Relaxed structures from a DFT study of interstitial H near the interface of pseudomorphic Si0.75Ge0.25 on Si(001)

They can include metastable forms and reference structures, such as a clean host or a free molecule. Learned potentials proposed many of the starting structures, and made any amorphous part.

A periodic cell (Ge30HSi210, charge -1), relaxed in r2SCAN:
241
Lattice="12.174 0 0 0 12.174 0 0 0 32.9198" pbc="T T T"
Si 7.913 0.598 0.69
Si 11.561 1.853 0.695
Si 3.035 3.032 0.712
Si 6.678 4.286 0.691
Ge 10.341 5.475 0.715
Si 1.827 6.684 0.71
Si 5.467 7.925 0.709
Ge 9.119 9.134 0.715
Ge 0.626 10.308 0.692
Si 4.267 11.564 0.716
Ge 0.012 0.025 2.089
Si 3.657 1.215 2.082
Ge 7.308 2.443 2.085
Si 10.966 3.633 2.107
Si 2.405 4.85 2.063
Si 6.104 6.108 2.058
Si 9.749 7.309 2.121
Si 1.228 8.48 2.109
Si 4.856 9.738 2.09
Si 8.472 10.977 2.09
Ge 4.247 5.496 3.441
Si 7.909 6.71 3.44
Si 1.862 0.609 3.47
Si 5.468 1.797 3.463
Si 9.161 3.03 3.479
Si 0.601 4.275 3.462
Si 11.579 7.895 3.478
Si 3.038 9.135 3.468
Si 6.67 10.353 3.463
Ge 10.306 11.568 3.499
Si 6.088 0.003 4.842
Si 3.611 7.319 4.844
Si 7.295 8.517 4.794
Si 10.973 9.71 4.832
Si 2.465 10.973 4.828
Si 9.72 1.244 4.895
Ge 1.209 2.434 4.87
Ge 4.868 3.626 4.878
Ge 8.531 4.878 4.856
Si 0.004 6.077 4.859
Si 7.888 0.64 6.226
Si 1.822 6.683 6.228
Ge 5.479 7.885 6.207
Ge 9.135 9.081 6.205
Ge 0.619 10.367 6.226
Si 4.261 11.614 6.204
Si 11.535 1.825 6.272
Si 3.03 3.049 6.285
Si 6.706 4.253 6.264
Si 10.381 5.465 6.253
Si -0.001 0.027 7.645
Si 3.656 1.225 7.622
Si 7.303 2.439 7.622
Si 10.959 3.651 7.64
Si 2.429 4.878 7.626
Si 6.081 6.054 7.626
Si 9.723 7.25 7.621
Si 1.21 8.499 7.587
Ge 4.882 9.785 7.603
Ge 8.539 10.975 7.616
Si 1.834 0.629 8.992
Si 5.476 1.855 8.982
Si 9.127 3.03 8.998
Si 0.614 4.266 9.003
Si 4.263 5.447 8.99
Si 7.905 6.65 8.976
Ge 11.556 7.915 9.005
Ge 3.007 9.143 9.004
Si 6.711 10.355 9.003
Si 10.376 11.574 9.025
Ge 6.116 0.027 10.378
Si 9.731 1.211 10.369
Si 1.252 2.453 10.361
Si 4.869 3.648 10.382
Si 8.49 4.844 10.354
Si 0.026 6.075 10.387
Ge 3.661 7.268 10.412
Ge 7.316 8.504 10.378
Si 10.954 9.761 10.413
Si 2.379 10.986 10.377
Ge 11.589 1.795 11.746
Ge 10.322 5.508 11.738
Si 7.949 0.629 11.788
Si 3.046 3.059 11.757
Si 6.693 4.257 11.752
Si 1.81 6.674 11.795
Si 5.502 7.874 11.797
Si 9.138 9.158 11.78
Si 0.609 10.341 11.772
Ge 4.223 11.578 11.765
Si 3.616 1.248 13.143
Si 7.325 2.456 13.129
Si 9.701 7.336 13.144
Si 1.24 8.524 13.13
Ge 10.956 3.656 13.176
Si 2.448 4.865 13.152
Si 6.106 6.062 13.158
Ge 4.883 9.713 13.185
Si 8.526 10.971 13.151
Si 0.01 12.134 13.165
Si 1.833 0.581 14.512
Ge 5.478 1.833 14.525
Si 9.094 3.078 14.543
Si 0.644 4.258 14.523
Si 4.273 5.476 14.52
Si 7.912 6.703 14.534
Ge 11.555 7.944 14.515
Si 10.349 11.553 14.515
Si 3.024 9.105 14.553
Si 6.736 10.353 14.555
Ge 9.718 1.219 15.905
Ge 1.229 2.418 15.918
Si 4.875 3.683 15.922
Si 8.528 4.895 15.92
Ge 0.008 6.064 15.931
Si 3.674 7.29 15.9
Si 7.331 8.525 15.915
Si 10.934 9.77 15.923
Si 2.438 10.952 15.892
Si 6.085 12.154 15.918
Si 0.607 10.366 17.247
Si 7.879 0.595 17.299
Si 11.553 1.825 17.311
Si 3.076 3.056 17.299
Si 6.702 4.281 17.278
Si 10.319 5.503 17.325
Si 1.869 6.695 17.278
Si 5.494 7.92 17.266
Si 9.148 9.1 17.306
Si 4.258 11.552 17.27
Si 3.661 1.21 18.637
Si 7.297 2.442 18.641
Si 10.941 3.656 18.647
Si 6.104 6.103 18.648
Si 1.259 8.544 18.576
Si 4.874 9.736 18.643
Si 8.518 10.945 18.638
Si 2.44 4.873 18.659
Si 9.86 7.347 18.73
Si -0.001 12.167 18.651
Si 1.834 0.601 20.004
Si 5.478 1.824 20.007
Si 9.118 3.053 20.012
Si 0.601 4.238 20.003
Si 4.274 5.482 20.008
Si 7.95 6.72 19.982
Si 3.037 9.127 19.993
Si 6.699 10.344 20
Si 10.327 11.58 20.001
Si 11.822 7.999 20.19
H 0.957 8.436 21.167
Si 9.73 1.228 21.366
Si 1.217 2.422 21.363
Si 4.863 3.649 21.366
Si 8.502 4.884 21.358
Si 12.166 6.02 21.393
Si 3.635 7.301 21.359
Si 7.292 8.514 21.361
Si 10.909 9.789 21.393
Si 2.427 10.945 21.358
Si 6.086 12.168 21.364
Si 7.909 0.605 22.728
Si 11.562 1.823 22.729
Si 3.036 3.044 22.728
Si 6.688 4.26 22.724
Si 10.327 5.457 22.73
Si 1.811 6.691 22.717
Si 5.464 7.905 22.716
Si 9.099 9.138 22.732
Si 0.595 10.345 22.716
Si 4.251 11.564 22.718
Si 3.646 1.215 24.084
Si 7.301 2.433 24.086
Si 10.949 3.645 24.095
Si 2.436 4.875 24.089
Si 6.079 6.086 24.086
Si 9.735 7.304 24.079
Si 1.204 8.519 24.075
Si 4.86 9.735 24.08
Si 8.509 10.958 24.1
Si 0.003 12.172 24.089
Si 5.472 1.824 25.445
Si 0.608 4.261 25.447
Si 7.911 6.693 25.442
Si 11.561 7.913 25.445
Si 3.029 9.129 25.438
Si 10.346 11.568 25.449
Si 1.819 0.618 25.451
Si 9.125 3.033 25.454
Si 4.259 5.471 25.451
Si 6.68 10.347 25.451
Si 6.075 -0.001 26.811
Si 9.732 1.211 26.818
Si 1.214 2.441 26.814
Si 4.869 3.649 26.81
Si 8.515 4.865 26.807
Si 12.167 6.086 26.806
Si 3.646 7.305 26.8
Si 7.3 8.518 26.804
Si 10.951 9.738 26.806
Si 2.43 10.958 26.802
Si 7.902 0.605 28.173
Si 11.563 1.827 28.173
Si 3.043 3.047 28.172
Si 6.691 4.255 28.172
Si 10.342 5.472 28.167
Si 1.823 6.698 28.164
Si 5.473 7.908 28.161
Si 9.125 9.131 28.167
Si 0.606 10.348 28.164
Si 4.25 11.566 28.172
Si 0.001 -0.001 29.528
Si 3.647 1.221 29.535
Si 7.296 2.429 29.536
Si 10.952 3.652 29.538
Si 2.434 4.875 29.529
Si 6.075 6.083 29.527
Si 9.73 7.3 29.523
Si 1.217 8.524 29.526
Si 4.868 9.734 29.521
Si 8.515 10.956 29.533
Si 1.823 0.608 30.896
Si 5.47 1.826 30.903
Si 9.122 3.038 30.895
Si 0.613 4.264 30.891
Si 4.253 5.48 30.899
Si 7.899 6.695 30.883
Si 11.56 7.907 30.876
Si 3.05 9.124 30.888
Si 6.686 10.347 30.89
Si 10.347 11.571 30.886
Si 8.492 4.866 32.239
Si 0.016 6.097 32.246
Si 7.273 8.514 32.244
Si 10.95 9.734 32.222
Si 2.47 10.959 32.241
Si 9.74 1.216 32.261
Si 1.216 2.437 32.256
Si 4.854 3.653 32.265
Si 3.647 7.305 32.268
Si 6.084 12.17 32.26

A periodic cell (Ge30HSi210, charge -1), relaxed in r2SCAN:
241
Lattice="12.174 0 0 0 12.174 0 0 0 32.9198" pbc="T T T"
Si 7.917 0.595 0.688
Si 11.566 1.85 0.693
Si 3.04 3.029 0.711
Si 6.682 4.283 0.69
Ge 10.346 5.472 0.714
Si 1.832 6.681 0.708
Si 5.472 7.922 0.706
Ge 9.124 9.131 0.714
Ge 0.631 10.306 0.69
Si 4.271 11.561 0.714
Ge 0.015 0.022 2.087
Si 3.661 1.212 2.08
Ge 7.311 2.44 2.083
Si 10.97 3.63 2.105
Si 2.408 4.847 2.062
Si 6.107 6.105 2.055
Si 9.752 7.306 2.119
Si 1.232 8.477 2.107
Si 4.859 9.735 2.087
Si 8.475 10.975 2.088
Ge 4.25 5.494 3.439
Si 7.912 6.707 3.438
Si 1.865 0.607 3.468
Si 5.471 1.794 3.462
Si 9.164 3.027 3.477
Si 0.604 4.272 3.46
Si 11.582 7.892 3.476
Si 3.041 9.132 3.466
Si 6.673 10.35 3.461
Ge 10.309 11.565 3.497
Si 6.089 -0.001 4.84
Si 3.612 7.316 4.842
Si 7.296 8.513 4.792
Si 10.974 9.707 4.83
Si 2.466 10.97 4.826
Si 9.721 1.241 4.893
Ge 1.21 2.431 4.869
Ge 4.87 3.623 4.877
Ge 8.533 4.875 4.854
Si 0.005 6.074 4.857
Si 7.888 0.637 6.224
Si 1.822 6.68 6.226
Ge 5.48 7.882 6.205
Ge 9.135 9.077 6.203
Ge 0.62 10.364 6.224
Si 4.261 11.611 6.202
Si 11.535 1.822 6.27
Si 3.03 3.047 6.284
Si 6.707 4.25 6.263
Si 10.382 5.462 6.252
Si -0.001 0.024 7.643
Si 3.655 1.222 7.619
Si 7.303 2.436 7.621
Si 10.958 3.647 7.639
Si 2.429 4.875 7.625
Si 6.08 6.051 7.625
Si 9.723 7.246 7.62
Si 1.208 8.495 7.585
Ge 4.881 9.782 7.601
Ge 8.537 10.972 7.614
Si 1.833 0.626 8.99
Si 5.475 1.851 8.98
Si 9.126 3.027 8.997
Si 0.613 4.263 9.002
Si 4.261 5.444 8.989
Si 7.904 6.646 8.975
Ge 11.554 7.912 9.005
Ge 3.005 9.14 9.002
Si 6.709 10.352 9.001
Si 10.374 11.57 9.022
Ge 6.113 0.023 10.375
Si 9.729 1.207 10.367
Si 1.252 2.45 10.36
Si 4.867 3.644 10.381
Si 8.487 4.841 10.354
Si 0.024 6.072 10.386
Ge 3.658 7.266 10.41
Ge 7.313 8.501 10.376
Si 10.95 9.758 10.412
Si 2.377 10.983 10.375
Ge 11.588 1.789 11.741
Ge 10.319 5.505 11.737
Si 7.945 0.625 11.784
Si 3.045 3.054 11.757
Si 6.689 4.253 11.752
Si 1.807 6.671 11.794
Si 5.497 7.873 11.794
Si 9.134 9.156 11.78
Si 0.606 10.338 11.77
Ge 4.22 11.575 11.763
Si 3.613 1.241 13.145
Si 7.318 2.448 13.126
Si 2.447 4.862 13.15
Si 9.695 7.333 13.143
Si 1.236 8.521 13.128
Ge 10.952 3.649 13.17
Si 6.098 6.059 13.154
Ge 4.877 9.71 13.184
Si 8.518 10.968 13.151
Si 0.009 12.131 13.164
Si 1.831 0.572 14.515
Ge 5.476 1.821 14.529
Si 9.091 3.066 14.534
Si 0.642 4.247 14.515
Si 4.268 5.478 14.522
Si 7.902 6.703 14.53
Ge 11.55 7.942 14.512
Si 10.343 11.554 14.51
Si 3.018 9.103 14.554
Si 6.725 10.354 14.556
Ge 9.714 1.215 15.909
Ge 1.231 2.414 15.916
Si 4.873 3.679 15.914
Si 8.513 4.884 15.901
Ge 0.013 6.058 15.919
Si 3.67 7.292 15.904
Si 7.295 8.518 15.912
Si 10.93 9.773 15.916
Si 2.441 10.946 15.899
Si 6.069 12.142 15.934
Si 0.6 10.363 17.246
Si 7.874 0.586 17.302
Si 11.556 1.822 17.311
Si 3.079 3.054 17.295
Si 6.699 4.272 17.271
Si 10.319 5.467 17.291
Si 1.863 6.693 17.277
Si 5.465 7.945 17.291
Si 9.118 9.125 17.277
Si 4.255 11.516 17.298
Si 3.668 1.207 18.627
Si 7.298 2.438 18.639
Si 6.085 6.096 18.626
Si 9.734 7.304 18.646
Si 1.186 8.519 18.575
Si 10.948 3.653 18.653
Si 2.445 4.872 18.656
Si 4.748 9.691 18.72
Si 8.498 10.938 18.656
Si 0.003 12.166 18.651
Si 1.837 0.635 19.995
Si 5.484 1.809 20.007
Si 9.124 3.038 20.008
Si 0.604 4.271 20.007
Si 4.287 5.459 20.005
Si 7.904 6.695 19.995
Si 11.577 7.918 19.986
Si 6.652 10.319 19.983
Si 10.339 11.556 20.001
Si 2.794 9.047 20.19
H 1.484 8.609 21.171
Si 9.745 1.213 21.363
Si 1.218 2.446 21.361
Si 4.878 3.634 21.365
Si 8.522 4.872 21.361
Si 0.011 6.102 21.355
Si 3.7 7.253 21.39
Si 7.312 8.523 21.36
Si 10.974 9.74 21.355
Si 2.447 11.027 21.388
Si 6.105 12.156 21.357
Si 7.922 0.6 22.722
Si 11.571 1.823 22.725
Si 3.045 3.046 22.728
Si 6.701 4.256 22.726
Si 10.358 5.479 22.713
Si 1.84 6.702 22.714
Si 5.508 7.9 22.732
Si 9.143 9.133 22.712
Si 0.626 10.352 22.711
Si 4.282 11.585 22.73
Si 3.659 1.224 24.093
Si 7.31 2.428 24.084
Si 10.962 3.653 24.08
Si 2.429 4.872 24.086
Si 6.1 6.079 24.096
Si 9.749 7.305 24.078
Si 1.229 8.526 24.073
Si 4.873 9.736 24.078
Si 8.53 10.951 24.086
Si 12.17 12.166 24.086
Si 1.824 0.609 25.443
Si 9.137 3.039 25.443
Si 0.614 4.253 25.449
Si 4.262 5.472 25.443
Si 7.929 6.688 25.448
Si 11.579 7.914 25.438
Si 3.046 9.13 25.442
Si 6.698 10.343 25.441
Si 5.483 1.829 25.45
Si 10.35 11.568 25.452
Si 9.74 1.216 26.814
Si 1.22 2.431 26.811
Si 4.877 3.654 26.809
Si 8.53 4.861 26.809
Si 0.004 6.085 26.803
Si 3.658 7.303 26.799
Si 7.312 8.517 26.802
Si 10.962 9.736 26.803
Si 2.44 10.958 26.801
Si 6.089 12.17 26.804
Si 7.91 0.607 28.169
Si 11.57 1.824 28.173
Si 3.05 3.043 28.167
Si 6.7 4.257 28.171
Si 10.354 5.47 28.168
Si 1.832 6.695 28.161
Si 5.484 7.907 28.159
Si 9.136 9.129 28.166
Si 0.615 10.346 28.162
Si 4.262 11.565 28.166
Si 3.656 1.218 29.531
Si 7.301 2.429 29.534
Si 10.962 3.649 29.538
Si 2.441 4.871 29.525
Si 6.084 6.083 29.527
Si 9.738 7.297 29.523
Si 1.225 8.521 29.524
Si 4.876 9.732 29.518
Si 8.524 10.955 29.529
Si 0.007 12.169 29.527
Si 1.831 0.605 30.892
Si 5.476 1.824 30.902
Si 9.128 3.036 30.892
Si 0.621 4.261 30.891
Si 4.26 5.477 30.896
Si 7.907 6.694 30.883
Si 11.568 7.905 30.875
Si 3.057 9.122 30.885
Si 6.694 10.346 30.886
Si 10.354 11.568 30.885
Si 8.498 4.863 32.238
Si 0.022 6.094 32.245
Si 7.278 8.512 32.242
Si 10.956 9.731 32.221
Si 2.476 10.956 32.239
Si 9.745 1.214 32.259
Si 1.223 2.433 32.254
Si 4.859 3.651 32.263
Si 3.652 7.301 32.265
Si 6.089 12.167 32.258

A periodic cell (Ge30HSi210, charge -1), relaxed in r2SCAN:
241
Lattice="12.174 0 0 0 12.174 0 0 0 32.9198" pbc="T T T"
Si 7.911 0.605 0.694
Si 11.559 1.86 0.7
Si 3.034 3.038 0.717
Si 6.678 4.293 0.697
Ge 10.34 5.48 0.72
Si 1.825 6.69 0.715
Si 5.466 7.931 0.712
Ge 9.117 9.14 0.719
Ge 0.622 10.315 0.699
Si 4.264 11.571 0.722
Ge 0.008 0.031 2.094
Si 3.655 1.22 2.086
Ge 7.307 2.449 2.089
Si 10.965 3.638 2.111
Si 2.404 4.855 2.067
Si 6.103 6.114 2.062
Si 9.747 7.314 2.124
Si 1.226 8.484 2.113
Si 4.854 9.743 2.093
Si 8.47 10.983 2.094
Ge 4.248 5.498 3.443
Si 7.91 6.712 3.442
Si 1.862 0.612 3.471
Si 5.467 1.799 3.466
Si 9.161 3.031 3.481
Si 0.602 4.276 3.464
Si 11.578 7.896 3.48
Si 3.038 9.136 3.47
Si 6.669 10.354 3.466
Ge 10.304 11.569 3.502
Si 6.088 0.003 4.841
Si 3.611 7.318 4.843
Si 7.295 8.516 4.793
Si 10.972 9.71 4.832
Si 2.466 10.973 4.826
Si 9.72 1.244 4.896
Ge 1.209 2.435 4.871
Ge 4.868 3.625 4.878
Ge 8.531 4.878 4.855
Si 0.003 6.077 4.859
Si 7.889 0.637 6.223
Si 1.823 6.678 6.225
Ge 5.481 7.88 6.205
Ge 9.136 9.077 6.204
Ge 0.622 10.363 6.223
Si 4.262 11.611 6.202
Si 11.536 1.822 6.271
Si 3.032 3.045 6.285
Si 6.707 4.248 6.262
Si 10.382 5.461 6.253
Si 0.004 0.022 7.64
Si 3.658 1.22 7.619
Si 7.306 2.435 7.62
Si 10.96 3.646 7.638
Si 2.43 4.873 7.624
Si 6.08 6.047 7.624
Si 9.723 7.244 7.619
Si 1.211 8.493 7.582
Ge 4.884 9.781 7.599
Ge 8.541 10.971 7.613
Si 1.837 0.622 8.988
Si 5.48 1.847 8.978
Si 9.129 3.023 8.994
Si 0.616 4.258 9
Si 4.263 5.438 8.987
Si 7.905 6.639 8.971
Ge 11.559 7.905 8.999
Ge 3.009 9.135 8.996
Si 6.714 10.347 8.998
Si 10.382 11.565 9.017
Si 8.489 4.835 10.349
Ge 6.123 0.018 10.37
Si 9.74 1.2 10.358
Si 1.257 2.444 10.357
Si 4.87 3.636 10.377
Si 0.029 6.066 10.382
Ge 3.662 7.26 10.404
Ge 7.315 8.491 10.367
Si 10.956 9.75 10.404
Si 2.383 10.976 10.369
Ge 11.595 1.784 11.74
Si 6.693 4.245 11.746
Ge 10.324 5.496 11.73
Si 7.963 0.612 11.774
Si 3.051 3.043 11.755
Si 1.813 6.662 11.789
Si 5.503 7.863 11.789
Si 9.139 9.141 11.766
Si 0.613 10.328 11.761
Ge 4.229 11.565 11.756
Si 3.619 1.226 13.139
Si 7.338 2.438 13.109
Si 2.454 4.852 13.143
Si 9.703 7.323 13.134
Si 1.243 8.512 13.119
Si 8.531 10.948 13.137
Ge 10.961 3.645 13.168
Si 6.101 6.051 13.152
Ge 4.884 9.7 13.178
Si 0.016 12.118 13.152
Si 1.834 0.556 14.504
Ge 5.499 1.807 14.498
Si 9.099 3.059 14.527
Si 0.654 4.24 14.509
Si 4.272 5.465 14.517
Si 7.912 6.689 14.521
Ge 11.558 7.931 14.503
Si 3.024 9.093 14.544
Si 6.738 10.343 14.544
Si 10.355 11.524 14.493
Ge 9.715 1.187 15.875
Ge 1.236 2.399 15.902
Si 4.903 3.655 15.884
Si 8.521 4.876 15.901
Ge 0.026 6.055 15.916
Si 3.663 7.281 15.898
Si 7.318 8.509 15.898
Si 10.947 9.753 15.917
Si 2.434 10.929 15.897
Si 6.092 12.139 15.912
Si 7.885 0.588 17.293
Si 11.554 1.784 17.275
Si 3.112 3.017 17.252
Si 6.706 4.265 17.269
Si 10.334 5.464 17.286
Si 1.864 6.691 17.296
Si 5.486 7.907 17.26
Si 9.132 9.121 17.276
Si 0.607 10.34 17.272
Si 4.26 11.541 17.262
Si 3.669 1.196 18.632
Si 7.306 2.434 18.636
Si 10.913 3.596 18.592
Si 2.515 4.839 18.585
Si 6.089 6.087 18.635
Si 9.737 7.295 18.643
Si 1.229 8.516 18.641
Si 4.873 9.723 18.633
Si 8.514 10.944 18.647
Si 0.001 12.154 18.646
Si 0.729 3.927 19.741
Si 1.844 0.564 19.993
Si 5.486 1.817 20.001
Si 9.121 3.049 20.016
Si 4.274 5.47 20.015
Si 7.906 6.707 20.006
Si 11.541 7.991 19.991
Si 3.054 9.116 20.002
Si 6.688 10.343 20.008
Si 10.334 11.585 20.003
H 0.313 5.174 20.694
Si 9.726 1.23 21.372
Si 1.243 2.356 21.375
Si 4.876 3.644 21.367
Si 8.511 4.883 21.363
Si 3.651 7.297 21.364
Si 7.293 8.527 21.377
Si 10.94 9.781 21.379
Si 2.447 10.933 21.372
Si 6.088 12.171 21.367
Si 12.053 6.423 21.63
Si 7.906 0.616 22.734
Si 11.556 1.84 22.727
Si 3.043 3.058 22.726
Si 6.692 4.27 22.734
Si 5.466 7.92 22.736
Si 9.119 9.144 22.738
Si 0.606 10.366 22.733
Si 4.261 11.572 22.732
Si 10.275 5.507 22.798
Si 1.857 6.758 22.798
Si 12.171 0.018 24.091
Si 3.646 1.229 24.089
Si 7.301 2.443 24.093
Si 10.954 3.662 24.096
Si 2.423 4.874 24.093
Si 6.074 6.096 24.098
Si 9.701 7.337 24.134
Si 1.219 8.57 24.13
Si 4.865 9.749 24.098
Si 8.512 10.968 24.1
Si 1.821 0.629 25.454
Si 5.471 1.839 25.453
Si 9.123 3.054 25.457
Si 0.6 4.277 25.459
Si 4.249 5.49 25.455
Si 7.88 6.717 25.485
Si 11.556 7.931 25.464
Si 3.047 9.167 25.482
Si 6.686 10.36 25.462
Si 10.344 11.578 25.455
Si 6.076 0.014 26.817
Si 9.733 1.229 26.82
Si 1.212 2.452 26.819
Si 4.861 3.664 26.814
Si 8.509 4.878 26.819
Si 12.163 6.103 26.824
Si 3.643 7.319 26.818
Si 7.282 8.542 26.836
Si 10.949 9.756 26.825
Si 2.432 10.99 26.833
Si 7.903 0.621 28.175
Si 11.56 1.842 28.18
Si 3.039 3.059 28.178
Si 6.684 4.268 28.178
Si 10.336 5.486 28.177
Si 1.819 6.712 28.179
Si 5.46 7.926 28.185
Si 9.12 9.146 28.182
Si 0.604 10.366 28.18
Si 4.255 11.59 28.189
Si 12.172 0.015 29.539
Si 3.647 1.239 29.549
Si 7.292 2.442 29.542
Si 10.949 3.664 29.544
Si 2.431 4.885 29.537
Si 6.072 6.094 29.539
Si 9.726 7.312 29.533
Si 1.213 8.538 29.538
Si 4.858 9.751 29.539
Si 8.511 10.972 29.542
Si 1.823 0.621 30.904
Si 5.471 1.84 30.916
Si 9.119 3.049 30.901
Si 0.61 4.274 30.898
Si 4.251 5.49 30.908
Si 7.897 6.705 30.893
Si 11.557 7.917 30.885
Si 3.043 9.138 30.903
Si 6.683 10.36 30.899
Si 10.345 11.583 30.895
Si 8.491 4.874 32.245
Si 7.27 8.523 32.249
Si 10.947 9.743 32.228
Si 6.08 0.005 32.267
Si 9.737 1.227 32.268
Si 1.214 2.447 32.263
Si 4.853 3.664 32.273
Si 0.014 6.105 32.252
Si 3.644 7.313 32.274
Si 2.464 10.971 32.252
